Relaxed crystal structures

CrMn2B4 (Immm), relaxed in r2SCAN:
{"group": "Immm", "cell": {"a": 2.939, "b": 3.044, "c": 12.681}, "sites": [["Cr", "2a", 0, 0, 0], ["Mn", "4j", 0.5, 0, 0.186], ["B", "4i", 0, 0, 0.4331], ["B", "4j", 0.5, 0, 0.3593]]}

MnPd3Cu4 (Immm), relaxed in r2SCAN:
{"group": "Immm", "cell": {"a": 3.67, "b": 3.844, "c": 14.987}, "sites": [["Mn", "2a", 0, 0, 0], ["Pd", "2c", 0.5, 0.5, 0], ["Pd", "4j", 0.5, 0, 0.1323], ["Cu", "4i", 0, 0, 0.2513], ["Cu", "4j", 0.5, 0, 0.3676]]}

MnPd3Cu4 (R-3m), relaxed in r2SCAN:
{"group": "R-3m", "cell": {"a": 8.426, "c": 5.185}, "sites": [["Mn", "3a", 0, 0, 0], ["Cu", "3b", 0, 0, 0.5], ["Cu", "9e", 0.5, 0, 0], ["Pd", "9d", 0.5, 0, 0.5]]}

Mn2Co4GaGe (R-3m), relaxed in r2SCAN:
{"group": "R-3m", "cell": {"a": 4.016, "c": 19.672}, "sites": [["Mn", "6c", 0, 0, 0.2513], ["Co", "6c", 0, 0, 0.1261], ["Co", "6c", 0, 0, 0.3762], ["Ga", "3a", 0, 0, 0], ["Ge", "3b", 0, 0, 0.5]]}

Mn2Ir4GaGe (R-3m), relaxed in r2SCAN:
{"group": "R-3m", "cell": {"a": 4.287, "c": 20.971}, "sites": [["Mn", "6c", 0, 0, 0.2516], ["Ir", "6c", 0, 0, 0.1262], ["Ir", "6c", 0, 0, 0.3764], ["Ga", "3a", 0, 0, 0], ["Ge", "3b", 0, 0, 0.5]]}

MnPt3Cu4 (Immm), relaxed in r2SCAN:
{"group": "Immm", "cell": {"a": 3.701, "b": 3.868, "c": 14.907}, "sites": [["Mn", "2a", 0, 0, 0], ["Pt", "2c", 0.5, 0.5, 0], ["Pt", "4j", 0.5, 0, 0.1319], ["Cu", "4i", 0, 0, 0.2512], ["Cu", "4j", 0.5, 0, 0.3676]]}
